Relaxed structures from a DFT study of NO adsorbed on W(110), with half a layer of O in threefold hollows (2×1)

They can include metastable forms and reference structures, such as a clean host or a free molecule. Learned potentials proposed many of the starting structures, and made any amorphous part.

A slab (NO9W64), relaxed in rev-vdW-DF2 with the first 32 atoms held:
74
Lattice="10.9873 0 0 -3.6624 10.3589 0 0 0 25.0825" pbc="T T F"
W 0.916 1.295 5.017
W 3.662 1.295 5.017
W 6.409 1.295 5.017
W 9.156 1.295 5.017
W 0 3.885 5.017
W 2.747 3.885 5.017
W 5.494 3.885 5.017
W 8.24 3.885 5.017
W -0.916 6.474 5.017
W 1.831 6.474 5.017
W 4.578 6.474 5.017
W 7.325 6.474 5.017
W -1.831 9.064 5.017
W 0.916 9.064 5.017
W 3.662 9.064 5.017
W 6.409 9.064 5.017
W 0 0 7.259
W 2.747 0 7.259
W 5.494 0 7.259
W 8.24 0 7.259
W -0.916 2.59 7.259
W 1.831 2.59 7.259
W 4.578 2.59 7.259
W 7.325 2.59 7.259
W -1.831 5.179 7.259
W 0.916 5.179 7.259
W 3.662 5.179 7.259
W 6.409 5.179 7.259
W -2.747 7.77 7.259
W 0 7.77 7.259
W 2.747 7.77 7.259
W 5.494 7.77 7.259
W 0.888 1.314 9.534
W 3.632 1.297 9.472
W 6.379 1.28 9.489
W 9.125 1.309 9.507
W -0.016 3.908 9.55
W 2.732 3.895 9.486
W 5.493 3.881 9.541
W 8.227 3.893 9.52
W -0.907 6.505 9.499
W 1.821 6.488 9.483
W 4.58 6.472 9.533
W 7.312 6.478 9.499
W -1.847 9.079 9.525
W 0.897 9.074 9.474
W 3.655 9.064 9.527
W 6.391 9.078 9.495
W 5.378 0.075 11.667
W 10.888 0.128 11.715
W 1.828 2.571 11.741
W 4.469 2.661 11.685
W 0.939 5.171 11.742
W 3.587 5.273 11.7
W 9.072 5.309 11.708
W 0.013 7.746 11.729
W 2.656 7.846 11.695
W 8.164 7.872 11.69
W -0.907 10.345 11.741
W 4.584 10.324 11.749
W 7.294 2.523 11.785
W 9.991 2.681 11.79
W 6.44 5.172 11.809
W 5.523 7.734 11.76
O 1.366 0.909 12.917
O 6.806 0.851 12.901
O 0.499 3.537 12.932
O 5.813 3.461 12.903
O -0.388 6.136 12.926
O 5 6.106 12.934
O -1.404 8.688 12.89
O 4.092 8.666 12.892
N 8.539 3.487 13.039
O 8.063 4.82 13.431

A slab (NO9W64), relaxed in vdW-DF2 with the first 32 atoms held:
74
Lattice="11.2424 0 0 -3.7475 10.5994 0 0 0 25.665" pbc="T T F"
W 0.937 1.325 5.133
W 3.747 1.325 5.133
W 6.558 1.325 5.133
W 9.369 1.325 5.133
W 0 3.975 5.133
W 2.811 3.975 5.133
W 5.622 3.975 5.133
W 8.431 3.975 5.133
W -0.937 6.625 5.133
W 1.873 6.625 5.133
W 4.684 6.625 5.133
W 7.495 6.625 5.133
W -1.874 9.274 5.133
W 0.937 9.274 5.133
W 3.747 9.274 5.133
W 6.558 9.274 5.133
W 0 0 7.428
W 2.811 0 7.428
W 5.622 0 7.428
W 8.431 0 7.428
W -0.937 2.65 7.428
W 1.873 2.65 7.428
W 4.684 2.65 7.428
W 7.495 2.65 7.428
W -1.874 5.299 7.428
W 0.937 5.299 7.428
W 3.747 5.299 7.428
W 6.558 5.299 7.428
W -2.811 7.95 7.428
W 0 7.95 7.428
W 2.811 7.95 7.428
W 5.622 7.95 7.428
W 3.728 1.334 9.696
W 6.536 1.329 9.738
W 9.346 1.331 9.718
W 2.798 3.987 9.703
W 5.614 3.972 9.742
W 1.851 6.645 9.703
W 4.672 6.632 9.745
W 7.489 6.636 9.744
W 0.913 9.291 9.705
W 3.732 9.287 9.746
W 6.54 9.291 9.709
W 0.931 1.331 9.751
W -0.003 3.994 9.753
W 8.414 3.976 9.753
W -0.952 6.647 9.764
W -1.889 9.29 9.752
W 8.441 0.017 12.023
W 5.493 0.115 11.96
W 11.152 0.052 11.989
W 1.932 2.609 12.008
W 10.287 2.677 11.986
W 4.603 2.763 11.956
W 0.956 5.257 12.009
W 3.634 5.419 11.958
W 6.504 5.354 12.024
W 0.003 7.897 12.01
W 5.561 7.998 11.987
W 8.252 8.023 12.037
W 2.665 8.051 11.973
W -0.912 10.547 12.017
W 7.546 2.669 12.127
W 9.26 5.282 12.09
O 1.39 0.895 13.179
O 6.976 0.933 13.185
O 0.567 3.558 13.197
O 6.018 3.624 13.201
N 8.972 3.61 13.207
O -0.404 6.245 13.204
O 5.07 6.323 13.18
O -1.409 8.881 13.184
O 4.124 8.923 13.172
O 7.963 6.351 13.268

A slab (NO9W64), relaxed in RPBE with the first 32 atoms held:
74
Lattice="11.0749 0 0 -3.6916 10.4415 0 0 0 25.2825" pbc="T T F"
W 0.923 1.306 5.056
W 3.691 1.306 5.056
W 6.46 1.306 5.056
W 9.229 1.306 5.056
W 0 3.916 5.056
W 2.769 3.916 5.056
W 5.538 3.916 5.056
W 8.306 3.916 5.056
W -0.923 6.526 5.056
W 1.846 6.526 5.056
W 4.615 6.526 5.056
W 7.383 6.526 5.056
W -1.846 9.136 5.056
W 0.923 9.136 5.056
W 3.691 9.136 5.056
W 6.46 9.136 5.056
W 0 0 7.317
W 2.769 0 7.317
W 5.538 0 7.317
W 8.306 0 7.317
W -0.923 2.61 7.317
W 1.846 2.61 7.317
W 4.615 2.61 7.317
W 7.384 2.61 7.317
W -1.846 5.22 7.317
W 0.923 5.22 7.317
W 3.691 5.22 7.317
W 6.46 5.22 7.317
W -2.769 7.831 7.317
W 0 7.831 7.317
W 2.769 7.831 7.317
W 5.538 7.831 7.317
W 3.662 1.307 9.549
W 0.896 1.325 9.611
W 6.431 1.291 9.566
W 9.198 1.319 9.584
W -0.017 3.94 9.629
W 2.754 3.926 9.564
W 5.538 3.912 9.617
W 8.294 3.924 9.599
W 1.835 6.54 9.56
W 4.618 6.524 9.61
W 7.372 6.529 9.577
W -0.915 6.557 9.578
W 0.904 9.147 9.551
W 3.684 9.137 9.603
W 6.443 9.15 9.572
W -1.861 9.15 9.603
W 5.425 0.078 11.755
W 10.978 0.129 11.804
W 1.846 2.588 11.834
W 4.51 2.682 11.775
W 0.948 5.209 11.836
W 3.616 5.317 11.788
W 9.136 5.341 11.812
W 0.015 7.804 11.822
W 2.679 7.909 11.783
W 8.232 7.928 11.781
W -0.913 10.424 11.834
W 4.622 10.403 11.842
W 7.36 2.543 11.884
W 10.074 2.698 11.883
W 6.486 5.21 11.901
W 5.568 7.794 11.853
O 1.383 0.906 13.021
O 6.868 0.851 13.006
O 5.861 3.482 13.008
O 0.512 3.557 13.038
O 5.044 6.149 13.038
O -0.374 6.186 13.032
O -1.413 8.749 12.994
O 4.129 8.727 12.997
N 8.622 3.501 13.145
O 8.179 4.829 13.574
